Relaxed surfaces of La9C56 (C2/m)

Miller indices refer to the conventional cell with roughly a = 9.9 Å, b = 4.3 Å, c = 34.9 Å, beta = 104.5°. A slab's termination, or an adsorbate's site, needn't be the most stable one. Unless it was free, the lattice is the bulk crystal's, which may come from another functional.

A (31-5) slab (280 C and 45 La atoms), relaxed in r2SCAN+rVV10 with the first 111 atoms held:
325
Lattice="8.1531 0 0 -1.9268 34.2471 0 0 0 28.4545" pbc="T T F"
La 4.886 1.82 11.847
La 7.149 5.447 11.896
C 4.987 8.522 11.984
La 1.289 9.171 12.003
C 5.742 9.743 12.007
C 7.236 12.207 12.024
La 3.531 12.709 12.009
C -0.149 13.422 12.066
C 1.501 15.753 12.273
C 2.289 16.954 12.33
C 3.799 19.407 12.367
C 4.553 20.633 12.387
C 6.075 23.072 12.444
C -1.312 24.29 12.475
C 0.201 26.735 12.519
C 0.955 27.962 12.538
C 2.473 30.402 12.589
C 3.233 31.625 12.614
C 7.44 1.041 12.692
C 0.799 3.486 12.735
C 4.752 34.066 12.666
C 1.552 4.713 12.752
C 3.077 7.149 12.813
C 3.844 8.368 12.845
C 5.356 10.815 12.886
C 6.092 12.052 12.887
C -0.506 14.467 12.985
C 0.366 15.599 13.129
C 1.921 18.015 13.228
C 2.657 19.252 13.228
C 4.169 21.699 13.269
C 4.936 22.917 13.302
C 6.462 25.354 13.362
C -0.939 26.581 13.379
C 0.573 29.026 13.423
C 1.334 30.248 13.448
C 2.853 32.689 13.501
C 3.613 33.911 13.526
C 7.058 2.105 13.577
C 7.812 3.331 13.595
C 1.172 5.777 13.64
C 1.939 6.995 13.671
C 3.461 9.433 13.727
C 4.214 10.66 13.748
C 5.724 13.113 13.785
C 6.512 14.313 13.841
C 0.009 16.645 14.049
La 4.482 17.357 14.106
C 0.777 17.859 14.091
C 2.271 20.324 14.108
La 6.724 20.895 14.112
C 3.027 21.544 14.13
C 4.558 23.98 14.196
La 0.864 24.62 14.218
C 5.318 25.199 14.224
C -1.327 27.652 14.259
La 3.127 28.246 14.268
C -0.569 28.871 14.284
C 0.951 31.315 14.335
La 5.407 31.925 14.349
C 5.157 0.731 14.413
La 1.461 1.356 14.43
C 5.915 1.95 14.438
C 1.71 32.534 14.363
C 7.423 4.403 14.473
La 3.724 4.983 14.479
C 0.03 5.622 14.501
C 1.561 8.058 14.567
La 6.017 8.707 14.585
C 2.317 9.278 14.589
C 3.811 11.743 14.607
La 0.106 12.245 14.591
C 4.579 12.958 14.648
C 6.229 15.289 14.856
C 7.017 16.489 14.913
C 0.374 18.942 14.949
C 1.127 20.169 14.97
C 2.65 22.607 15.026
C 3.416 23.825 15.057
C 4.929 26.271 15.102
C 5.683 27.497 15.121
C -0.952 29.938 15.172
C -0.192 31.16 15.196
C 1.327 33.601 15.249
C 4.015 0.576 15.275
C 5.527 3.021 15.318
C 6.28 4.248 15.335
C -0.348 6.685 15.395
C 0.419 7.903 15.428
C 1.931 10.35 15.469
C 2.667 11.588 15.469
C 4.222 14.003 15.568
C 5.094 15.135 15.712
C 6.649 17.55 15.81
C -0.768 18.787 15.811
C 0.744 21.235 15.852
C 1.511 22.453 15.885
C 3.036 24.89 15.945
C 3.789 26.116 15.962
C 5.301 28.561 16.005
C 6.062 29.783 16.031
C -0.572 32.225 16.083
C 0.188 33.447 16.108
C 3.633 1.64 16.159
C 4.387 2.867 16.178
C 5.9 5.312 16.222
C 6.667 6.531 16.253
C 0.035 8.969 16.31
C 0.789 10.195 16.33
C 2.299 12.648 16.367
C 3.087 13.849 16.424
La 2.035 16.561 8.545
La 5.127 21.314 8.747
C 6.956 15.071 8.801
C -0.469 16.279 8.799
C 3.168 22.434 8.782
C 3.992 23.563 8.848
La -0.527 25.195 8.893
C 5.5 26.08 8.938
C 1.018 18.702 8.972
C 1.789 19.881 8.969
C 6.279 27.253 8.97
La 1.774 28.908 8.979
C -0.381 29.755 8.99
C 0.397 30.931 9.034
C 4.608 0.342 9.128
La 0.099 1.979 9.111
La 6.788 12.679 9.097
C 4.742 13.859 9.079
C 6.988 17.502 9.094
C -0.421 18.735 9.11
C 1.082 21.137 9.088
C 1.79 22.402 9.085
La 4.056 32.571 9.052
C 1.898 33.42 9.071
C 6.108 2.836 9.154
C 6.887 4.009 9.193
La 2.373 5.637 9.161
C 0.237 6.513 9.188
C 1.019 7.681 9.242
C 5.545 15.054 9.17
C 3.375 24.816 9.162
C 4.104 26.066 9.18
C 5.64 28.5 9.228
C 6.377 29.746 9.242
C 2.507 10.196 9.323
C 3.284 11.359 9.346
C -0.24 32.175 9.302
C 0.501 33.418 9.318
C 3.976 1.588 9.399
C 4.715 2.828 9.413
La 4.603 9.241 9.36
C 6.255 5.255 9.462
C 7.001 6.495 9.481
C 0.387 8.922 9.548
C 1.107 10.172 9.554
C 2.641 12.615 9.581
C 3.416 13.842 9.588
C 4.998 16.218 9.805
C 5.714 17.442 9.767
C -0.926 19.868 9.819
C -0.191 21.095 9.785
C 1.358 23.512 9.891
C 2.128 24.734 9.897
C 3.64 27.185 9.961
C 4.399 28.411 9.969
C 5.92 30.856 10.038
C -1.476 32.083 10.046
C 1.97 0.279 10.116
C 2.726 1.504 10.12
C 4.245 3.948 10.183
C 5.002 5.173 10.183
C 6.55 7.597 10.283
C 7.297 8.827 10.279
C 0.644 11.292 10.329
C 1.378 12.531 10.304
C 2.976 14.912 10.458
C 3.805 16.084 10.58
C 5.294 18.521 10.606
C -0.612 22.195 10.618
C 6.067 19.719 10.661
C 0.199 23.372 10.73
C 1.689 25.84 10.712
C 2.485 27.037 10.804
C 3.963 29.513 10.785
C 2.279 2.609 10.926
C 4.764 30.705 10.88
C 6.241 33.181 10.866
C 0.814 0.127 10.955
C 3.078 3.804 11.013
C 4.559 6.276 10.997
C 5.4 7.438 11.135
C 6.854 9.926 11.096
C -0.511 11.131 11.173
C 0.982 13.595 11.185
C 1.773 14.783 11.251
C 3.391 17.157 11.424
La -0.214 17.795 11.523
C 4.161 18.355 11.467
C 5.654 20.819 11.489
La 2.035 21.306 11.469
C 6.409 22.037 11.499
C -0.2 24.461 11.584
La 4.368 25.043 11.566
C 0.55 25.687 11.589
C 2.072 28.127 11.649
La -1.51 28.666 11.607
C 2.822 29.357 11.658
C 4.352 31.793 11.728
La 0.779 32.348 11.682
C 5.103 33.02 11.74
C 0.402 1.213 11.804
C 1.15 2.442 11.81
C 2.666 4.889 11.863
C 3.424 6.109 11.88
C 4.8 16.146 16.685
La 1.024 16.938 16.686
C 5.565 17.353 16.734
C -0.368 21.059 16.743
C -1.086 19.821 16.754
La 3.235 20.463 16.804
C 1.147 23.505 16.79
La 5.488 24.185 16.884
C 1.933 24.707 16.853
C 3.432 27.165 16.877
La -0.373 27.842 16.941
C 4.201 28.38 16.916
C 5.704 30.834 16.946
C 1.762 0.25 17.029
La 1.881 31.516 17.025
C -1.677 32.048 16.99
La 6.104 0.968 17.101
C 2.531 1.468 17.069
C 4.028 3.926 17.092
C 4.793 5.147 17.13
La 4.823 11.713 17.104
La 0.188 4.592 17.169
C 6.323 7.584 17.19
La 2.517 8.301 17.221
C 7.09 8.804 17.226
C 0.394 11.282 17.193
C 1.164 12.491 17.231
C 2.818 14.825 17.449
C 3.64 16.001 17.523
C 5.185 18.42 17.618
C 5.91 19.666 17.592
C -0.745 22.116 17.638
C -0.032 23.36 17.605
C 2.265 27.02 17.706
C 1.558 25.769 17.755
C 3.825 29.444 17.817
C 4.538 30.694 17.775
C 0.599 0.11 17.862
C 2.862 3.794 17.923
C 6.095 33.118 17.881
C 2.148 2.543 17.957
C 4.415 6.221 18.025
C 5.161 7.454 18.03
C 7.368 11.18 18.008
C 6.716 9.89 18.121
C 0.749 13.589 18.062
C 1.618 14.707 18.259
C 3.299 17.038 18.456
C 4.055 18.254 18.504
C 5.547 20.721 18.497
C 6.288 21.95 18.516
C -0.403 24.428 18.496
C 0.373 25.641 18.556
C 1.87 28.101 18.573
C 2.634 29.321 18.61
C 4.142 31.773 18.639
C 0.201 1.195 18.721
C -0.527 13.582 18.709
C 4.904 32.996 18.674
C 0.96 2.419 18.754
C 2.461 4.88 18.779
C 3.223 6.109 18.817
C 6.9 12.315 18.783
C 4.742 8.564 18.866
C 5.499 9.789 18.897
C 1.156 15.831 19.036
C 2.01 16.991 19.095
C 7.088 14.806 19.23
C 1.372 18.269 19.208
C 3.496 19.423 19.177
C 4.303 20.622 19.218
C 5.768 23.099 19.237
C -0.268 15.983 19.321
C 2.058 19.483 19.251
C 6.539 24.319 19.263
C -0.127 26.777 19.301
C 0.653 27.997 19.335
C 2.15 30.45 19.374
C 2.929 31.669 19.407
C 4.43 34.118 19.448
C 7.136 1.092 19.486
C 0.479 3.547 19.521
C 1.246 4.776 19.545
C 5.69 12.236 19.549
C 3.691 21.867 19.471
C 4.361 23.095 19.466
La 1.866 23.247 19.474
C 5.914 25.565 19.528
C 6.623 26.783 19.527
C 2.741 7.243 19.581
C 3.503 8.48 19.606
C 4.991 10.972 19.579
La 4.654 14.508 19.596
La -0.913 18.583 19.593
La 4.21 27.132 19.57
C 0.029 29.243 19.596
C 0.747 30.458 19.603
La -1.641 30.865 19.637
La 2.58 0.32 19.723
C 6.507 2.338 19.739
C 7.229 3.551 19.748
C 2.306 32.916 19.676
C 3.029 34.127 19.687
La 4.862 4.006 19.77
C 0.618 6.023 19.814
C 1.339 7.234 19.819
C 2.863 9.74 19.84
C 3.584 10.956 19.822
La 1.168 11.396 19.827
La 7.142 7.723 19.897

A (310) slab (280 C and 45 La atoms), relaxed in r2SCAN+rVV10 with the first 115 atoms held:
325
Lattice="8.1531 0 0 -2.7459 34.4373 0 0 0 28.4445" pbc="T T F"
La 5.846 7.897 11.91
La -1.197 15.209 11.859
La 4.728 0.538 11.96
C 1.392 7.357 12.122
C 1.774 9.818 12.121
C 2.158 12.279 12.112
C 2.508 14.749 12.062
C 2.92 17.205 12.105
La -0.246 20.304 12.061
C 0.648 2.43 12.166
C 1.027 4.89 12.152
C 3.799 22.09 12.248
C 4.169 24.553 12.225
C 4.558 27.015 12.229
C 4.929 29.479 12.21
C 5.301 31.94 12.188
C -2.474 34.405 12.175
C 3.434 19.622 12.275
C 1.364 14.929 12.92
C 7.282 0.147 13.033
C 7.662 2.609 13.02
C -0.116 5.07 13.009
C 0.249 7.537 12.979
C 0.636 9.997 12.974
C 1.014 12.458 12.97
C 1.784 17.383 12.957
C 4.159 32.12 13.045
C 2.289 19.802 13.134
C 2.657 22.269 13.105
C 3.027 24.733 13.082
C 3.416 27.195 13.086
C 3.789 29.658 13.065
La 3.583 4.516 13.224
La 4.714 11.927 13.18
La -1.429 24.124 13.308
La -0.298 31.535 13.264
C 7.279 3.931 13.443
C -0.504 6.393 13.423
C -0.131 8.856 13.402
C 0.259 11.318 13.406
C 0.628 13.782 13.383
C 0.996 16.249 13.354
C 6.902 1.466 13.455
C 1.501 18.668 13.531
C 2.271 23.593 13.518
C 2.65 26.054 13.514
C 3.036 28.514 13.509
C 3.401 30.981 13.479
C 3.776 33.442 13.468
C 1.921 21.122 13.568
C -0.514 13.961 14.24
C -0.149 16.429 14.213
C 5.759 1.646 14.313
C 6.137 4.11 14.3
C 6.509 6.572 14.278
C 6.88 9.035 14.259
C -0.884 11.497 14.263
C 2.258 31.16 14.336
C 2.637 33.621 14.322
La 3.531 15.746 14.427
C 0.366 18.846 14.383
C 0.777 21.301 14.426
C 1.127 23.772 14.376
C 1.511 26.232 14.367
C 1.893 28.694 14.366
La 1.303 1.076 14.528
La 2.421 8.434 14.478
C -0.917 15.287 14.63
La 4.482 20.842 14.629
La 5.592 28.154 14.578
C 5 0.505 14.744
C 5.376 2.968 14.734
C 5.755 5.428 14.721
C 6.12 7.895 14.69
C 6.502 10.356 14.689
C 6.886 12.816 14.681
C -0.506 17.742 14.674
C 0.009 20.16 14.843
C 0.374 22.627 14.816
C 0.744 25.091 14.794
C 1.133 27.553 14.797
C 1.504 30.016 14.778
C 1.876 32.478 14.757
C 4.977 8.074 15.547
C 5.364 10.535 15.543
C 5.742 12.996 15.538
C 6.092 15.467 15.488
C 6.512 17.921 15.525
C 3.857 0.685 15.601
C 4.237 3.146 15.588
C 4.612 5.608 15.577
C -0.399 25.27 15.65
C 0.364 30.195 15.633
C 0.734 32.658 15.613
La 1.289 12.464 15.749
C -1.136 20.34 15.702
C -0.768 22.807 15.673
C -0.009 27.733 15.654
La 0.158 5.054 15.792
La 4.43 32.073 15.832
C 5.724 16.787 15.922
La 3.299 24.662 15.876
C 3.477 2.004 16.024
C 3.854 4.469 16.012
C 4.224 6.931 15.991
C 4.597 9.394 15.971
C 4.987 11.856 15.975
C 5.356 14.319 15.951
C -0.024 31.519 16.047
C 0.351 33.98 16.036
C 6.229 19.206 16.1
C -1.504 21.66 16.137
C -1.154 24.13 16.087
C -0.776 26.591 16.082
C -0.389 29.052 16.077
C 7.206 6.441 7.999
C 3.381 33.509 8.128
C 6.939 3.986 8.164
C 2.251 26.136 8.165
C 3.07 31.05 8.218
C 6.411 5.315 8.35
C 6.67 1.497 8.422
La 0.792 2.697 8.385
C 6.816 7.741 8.404
C -0.35 8.816 8.379
C 0.058 11.364 8.387
C 2.007 23.661 8.372
La 5.068 29.768 8.41
C 2.559 32.383 8.425
C 5.713 0.382 8.488
C 6.115 2.843 8.485
C 7.334 10.177 8.528
C 1.458 24.995 8.495
C 1.831 27.442 8.518
C 2.792 28.559 8.455
C 2.237 29.905 8.514
C -0.464 12.644 8.648
La 1.934 9.819 8.662
La 3.929 22.159 8.747
C 1.157 22.522 8.682
La 1.699 13.594 8.847
C 1.74 21.201 8.785
C 0.976 16.219 8.88
La 3.183 17.243 8.891
C 1.388 18.746 8.852
C 0.053 15.199 9.022
C 0.53 17.618 8.998
C 0.895 20.067 8.994
C 4.43 0.584 9.133
C 4.809 3.04 9.092
C 5.167 5.499 9.069
C 5.56 7.959 9.085
C 5.986 10.421 9.062
C 6.368 12.893 9.103
C 0.93 30.1 9.122
C 1.304 32.56 9.121
C -0.181 22.719 9.213
C 0.179 25.178 9.16
C 0.55 27.643 9.164
C 6.821 15.363 9.254
C 4.377 4.368 9.446
La 0.881 6.712 9.44
C 5.526 11.756 9.396
C -0.486 20.251 9.376
C 4.024 1.905 9.508
C 4.777 6.824 9.47
C 5.188 9.285 9.479
C 5.954 14.225 9.49
C -0.833 17.793 9.455
C -0.619 24.048 9.536
C -0.224 26.502 9.55
La 4.101 26.546 9.548
C 0.141 28.964 9.533
C 0.507 31.426 9.487
C 0.909 33.883 9.521
La 5.261 33.953 9.49
C 6.421 16.691 9.636
C -0.947 21.58 9.645
C -1.281 19.115 9.741
C 2.854 2.088 10.325
C 3.234 4.546 10.317
C 3.645 7 10.34
C 4.031 9.465 10.332
C 4.377 11.934 10.261
C 4.753 14.408 10.266
C -1.035 29.145 10.345
C -1.744 24.216 10.428
C -1.355 26.672 10.424
C -0.638 31.601 10.356
C -0.212 34.053 10.404
C 5.259 16.853 10.471
C 5.655 19.295 10.491
C 6.034 21.75 10.467
C 3.999 13.256 10.711
C 2.094 0.942 10.765
C 2.471 3.403 10.756
C 3.259 8.322 10.761
C 3.642 10.791 10.758
C 4.441 15.703 10.808
C -1.798 27.999 10.784
C -1.412 30.46 10.786
La 6.722 3.982 10.851
C 2.952 5.845 10.869
La -0.47 11.375 10.949
C 5.281 20.607 10.915
C 5.653 23.073 10.884
La 2.859 31.019 10.885
C -0.919 32.897 10.914
C 4.91 18.158 10.956
La 1.636 23.719 11.002
C 6.11 25.517 10.959
C 2.122 8.5 11.641
C 2.51 10.965 11.635
C 2.878 13.428 11.612
C 3.276 15.885 11.646
C 1.004 1.111 11.704
C 1.366 3.576 11.669
C 4.511 23.243 11.747
C 5.285 28.159 11.748
C 5.636 30.629 11.7
C 1.846 6.024 11.792
C 3.768 18.324 11.792
C 4.172 20.769 11.818
C -2.034 33.072 11.823
C 4.997 25.684 11.872
La 0.779 27.654 12
C 3.059 7.112 16.831
La 7.413 8.815 16.827
C 4.206 14.496 16.801
C 4.621 16.952 16.841
La 6.262 1.549 16.932
C 2.754 4.634 16.944
C 3.478 9.563 16.862
C 3.881 12.025 16.887
C 5.847 24.301 16.941
C -1.909 26.774 16.943
C -0.807 34.16 16.886
C 2.392 2.17 16.966
La 0.008 16.338 17.049
C 5.098 19.382 16.972
La 1.301 21.447 17.003
C 5.537 21.835 17.035
La 2.415 28.631 16.957
C -1.48 29.219 17.013
C -1.118 31.682 16.987
C 2.327 5.962 17.319
C 3.097 10.883 17.289
C 3.462 13.346 17.259
C 3.893 15.806 17.303
C 4.268 18.257 17.312
C 1.649 1.023 17.431
C 2.001 3.489 17.385
C 2.746 8.42 17.351
C 4.751 20.7 17.442
C 5.465 25.628 17.351
C -1.879 30.537 17.421
C -1.543 33.009 17.364
C 5.158 23.153 17.462
C -2.23 28.073 17.47
C 1.936 11.061 18.115
C 2.336 13.521 18.133
C 3.094 18.439 18.121
C 0.847 3.671 18.224
C 1.212 6.138 18.216
C 1.596 8.603 18.217
C 2.75 15.978 18.181
C 4.36 25.797 18.248
C 0.5 1.2 18.295
C 3.989 23.324 18.287
C 4.781 28.248 18.34
C 5.126 30.717 18.27
C 5.495 33.178 18.259
La 4.894 5.949 18.365
C 3.643 20.867 18.356
La 1.062 32.987 18.374
C 1.137 9.934 18.522
C 1.533 12.379 18.477
C 2.315 17.296 18.546
C 0.439 4.991 18.599
C 0.826 7.464 18.628
C 1.98 14.838 18.582
C 3.57 24.656 18.605
C 4.719 32.035 18.648
C 7.861 0.064 18.679
C 0.074 2.527 18.652
C 2.805 19.735 18.654
C 3.973 27.113 18.684
C 4.355 29.573 18.705
C 3.239 22.187 18.751
La -0.416 25.191 18.759
C 0.186 12.603 18.945
La 5.185 10.269 19.039
La 5.657 13.889 18.976
C 2.209 24.864 19.029
C -0.177 10.149 19.115
C -0.75 11.509 19.122
C 7.293 5.196 19.211
C -0.2 13.948 19.222
C 0.73 15.017 19.25
La -1.24 20.29 19.181
C 1.354 23.694 19.229
C 1.724 26.222 19.215
C 6.934 2.72 19.276
C 6.355 4.054 19.322
C -0.439 7.656 19.301
C 1.083 17.499 19.29
C 1.531 19.935 19.318
C 1.918 22.388 19.334
C 2.664 27.3 19.256
C 3.059 29.765 19.316
C 3.429 32.236 19.283
C 6.609 0.245 19.373
La 4.021 2.715 19.356
La 0.118 29.761 19.352
C 2.489 31.096 19.385
C 6.873 6.524 19.527
C 7.176 8.991 19.469
C 0.202 16.347 19.53
C -1.219 16.507 19.502
C 0.624 18.825 19.486
C 2.195 28.628 19.55
C 6.107 1.58 19.591
C 1.048 21.267 19.604
C 3.012 33.56 19.61
La 4.813 17.233 19.868

A (20-9) slab (224 C and 36 La atoms), relaxed in r2SCAN+rVV10 with the first 102 atoms held:
260
Lattice="4.3147 0 0 -2.1573 49.1229 0 0 0 29.2701" pbc="T T F"
C -0.719 32.169 12.169
C 0.719 32.169 12.169
C -0.721 37.628 12.323
C 0.721 37.628 12.323
La 0 45.528 12.299
C -0.715 42.812 12.353
C 0.715 42.812 12.353
C -0.72 48.2 12.471
C 0.72 48.2 12.471
La 2.157 1.768 12.57
C 1.44 4.493 12.602
C 2.874 4.493 12.602
La 2.157 7.209 12.638
C 1.439 9.907 12.733
C 2.876 9.907 12.733
La 2.157 12.613 12.816
C 1.44 15.328 12.869
C 2.875 15.328 12.869
La 2.157 18.035 12.934
C 1.44 20.741 12.999
C 2.875 20.741 12.999
La 2.157 23.457 13.052
C 1.439 26.163 13.135
C 2.876 26.163 13.135
La 2.157 28.861 13.23
C 1.44 31.576 13.266
C 2.874 31.576 13.266
La 2.157 34.301 13.298
C -1.438 36.992 13.397
C 1.438 36.992 13.397
C -1.442 42.381 13.514
C 1.442 42.381 13.514
C -1.437 47.564 13.545
C 1.437 47.564 13.545
La 2.157 39.665 13.568
C 0.719 3.9 13.699
C 3.595 3.9 13.699
C 0.72 9.293 13.818
C 3.595 9.293 13.818
C 0.719 14.726 13.961
C 3.595 14.726 13.961
C -0.72 20.138 14.09
C 0.72 20.138 14.09
C -0.72 25.551 14.222
C 0.72 25.551 14.222
C -0.72 30.982 14.361
C 0.72 30.982 14.361
C -0.72 36.381 14.485
C 0.72 36.381 14.485
C -0.721 41.822 14.625
C 0.721 41.822 14.625
C -0.721 46.978 14.646
C 0.721 46.978 14.646
C 1.437 3.296 14.785
C 2.877 3.296 14.785
C 1.438 8.694 14.909
C 2.877 8.694 14.909
C 1.438 14.125 15.048
C 2.877 14.125 15.048
C 1.437 19.539 15.18
C 2.877 19.539 15.18
C 1.438 24.95 15.309
C 2.877 24.95 15.309
C 1.437 30.383 15.452
C 2.877 30.383 15.452
C -1.438 35.776 15.571
C 1.438 35.776 15.571
La 0 0.012 15.702
C -1.437 41.235 15.725
C 1.437 41.235 15.725
C -1.442 46.418 15.756
C 1.442 46.418 15.756
C 0.72 2.685 15.873
C 3.595 2.685 15.873
La 0 5.375 15.973
C 0.717 8.1 16.004
C 3.598 8.1 16.004
La 0 10.816 16.04
C 0.718 13.514 16.135
C 3.596 13.514 16.135
La 0 16.22 16.218
C -0.718 18.935 16.271
C 0.718 18.935 16.271
La 0 21.642 16.336
C -0.718 24.348 16.401
C 0.718 24.348 16.401
La 0 27.064 16.454
C -0.718 29.77 16.537
C 0.718 29.77 16.537
La 0 32.468 16.632
C -0.717 35.183 16.668
C 0.717 35.183 16.668
La 0 37.908 16.7
C -0.72 40.599 16.799
C 0.72 40.599 16.799
C 1.437 2.048 16.947
C 2.878 2.048 16.947
C -0.715 45.988 16.917
C 0.715 45.988 16.917
La 0 43.272 16.971
C 1.438 7.507 17.101
C 2.877 7.507 17.101
La 0 38.204 8.19
La 2.157 48.209 8.534
La 0 4.521 8.575
La 2.157 42.213 8.643
La 0 9.971 8.745
La 0 15.383 8.856
C 1.454 2.552 9.001
C 2.86 2.552 9.001
La 0 20.796 8.986
C -0.699 46.221 8.956
C 0.699 46.221 8.956
La 0 26.216 9.135
C -0.691 36.069 9.1
C 0.691 36.069 9.1
C 1.456 7.985 9.182
C 2.859 7.985 9.182
La 0 31.59 9.232
C 1.454 13.409 9.302
C 2.861 13.409 9.302
C 1.455 18.82 9.433
C 2.86 18.82 9.433
C -1.438 45.106 9.497
C 1.438 45.106 9.497
C 1.455 24.237 9.57
C 2.86 24.237 9.57
C -1.455 40.135 9.623
C 1.455 40.135 9.623
C 0.722 1.536 9.709
C 3.593 1.536 9.709
C 1.454 29.628 9.661
C 2.86 29.628 9.661
C -1.436 35.031 9.74
C 1.436 35.031 9.74
C 0.721 6.935 9.848
C 3.594 6.935 9.848
C 0.723 12.38 9.992
C 3.592 12.38 9.992
C -0.722 17.787 10.121
C 0.722 17.787 10.121
C -0.725 44.052 10.196
C 0.725 44.052 10.196
C -0.722 23.2 10.253
C 0.722 23.2 10.253
C 1.43 0.471 10.4
C 2.885 0.471 10.4
C -0.722 28.617 10.379
C 0.722 28.617 10.379
C 1.43 5.853 10.511
C 2.885 5.853 10.511
C -0.718 34.027 10.478
C 0.718 34.027 10.478
C -0.723 39.301 10.517
C 0.723 39.301 10.517
C 1.43 11.301 10.663
C 2.885 11.301 10.663
C 1.429 16.707 10.789
C 2.886 16.707 10.789
C 1.429 22.117 10.917
C 2.886 22.117 10.917
C 1.429 27.551 11.063
C 2.885 27.551 11.063
C -1.429 32.946 11.163
C 1.429 32.946 11.163
C -1.439 43.352 11.245
C 1.439 43.352 11.245
C -1.442 38.353 11.332
C 1.442 38.353 11.332
C -1.439 48.815 11.388
C 1.439 48.815 11.388
C 0.717 5.091 11.516
C 3.598 5.091 11.516
C 0.717 10.526 11.654
C 3.598 10.526 11.654
C 0.716 15.939 11.788
C 3.599 15.939 11.788
C -0.716 21.35 11.917
C 0.716 21.35 11.917
C -0.716 26.78 12.058
C 0.716 26.78 12.058
C 1.441 12.896 17.212
C 2.874 12.896 17.212
C 1.441 18.327 17.353
C 2.873 18.327 17.353
C 1.441 23.738 17.482
C 2.873 23.738 17.482
C 1.44 29.151 17.616
C 2.874 29.151 17.616
C -1.441 34.585 17.754
C 1.441 34.585 17.754
C 0.715 1.324 17.938
C 3.6 1.324 17.938
C -1.439 39.984 17.882
C 1.439 39.984 17.882
C -1.439 45.447 18.025
C 1.439 45.447 18.025
C 0.728 6.731 18.107
C 3.586 6.731 18.107
C 0.728 12.126 18.207
C 3.587 12.126 18.207
C -0.728 17.559 18.353
C 0.728 17.559 18.353
C -0.728 22.97 18.481
C 0.728 22.97 18.481
C -0.727 28.376 18.607
C 0.727 28.376 18.607
C 1.435 0.375 18.753
C 2.88 0.375 18.753
C 1.439 5.65 18.792
C 2.875 5.65 18.792
C -0.728 33.824 18.759
C 0.728 33.824 18.759
C 1.435 11.059 18.891
C 2.879 11.059 18.891
C -0.727 39.205 18.87
C 0.727 39.205 18.87
C 1.436 16.477 19.017
C 2.879 16.477 19.017
C 1.436 21.89 19.149
C 2.879 21.89 19.149
C -0.725 44.748 19.074
C 0.725 44.748 19.074
C 1.434 27.296 19.278
C 2.88 27.296 19.278
C -1.436 32.741 19.422
C 1.436 32.741 19.422
C 0.721 4.646 19.53
C 3.594 4.646 19.53
C 0.703 10.049 19.609
C 3.612 10.049 19.609
C -1.435 38.141 19.562
C 1.435 38.141 19.562
C -1.455 48.664 19.647
C 1.455 48.664 19.647
C 0.703 15.44 19.7
C 3.612 15.44 19.7
C -0.703 20.856 19.837
C 0.703 20.856 19.837
C -1.438 43.693 19.773
C 1.438 43.693 19.773
La 2.157 8.087 20.038
C -0.703 26.267 19.968
C 0.703 26.267 19.968
La 2.157 13.46 20.135
C -0.702 31.692 20.088
C 0.702 31.692 20.088
C 1.466 3.608 20.17
C 2.848 3.608 20.17
La 2.157 18.88 20.284
C -0.703 37.124 20.269
C 0.703 37.124 20.269
C -0.699 42.578 20.314
C 0.699 42.578 20.314
La 2.157 24.294 20.414
La 2.157 29.706 20.525
La 2.157 46.586 20.627
La 2.157 35.156 20.695
La 2.157 40.59 20.736
La 2.157 1.472 21.08
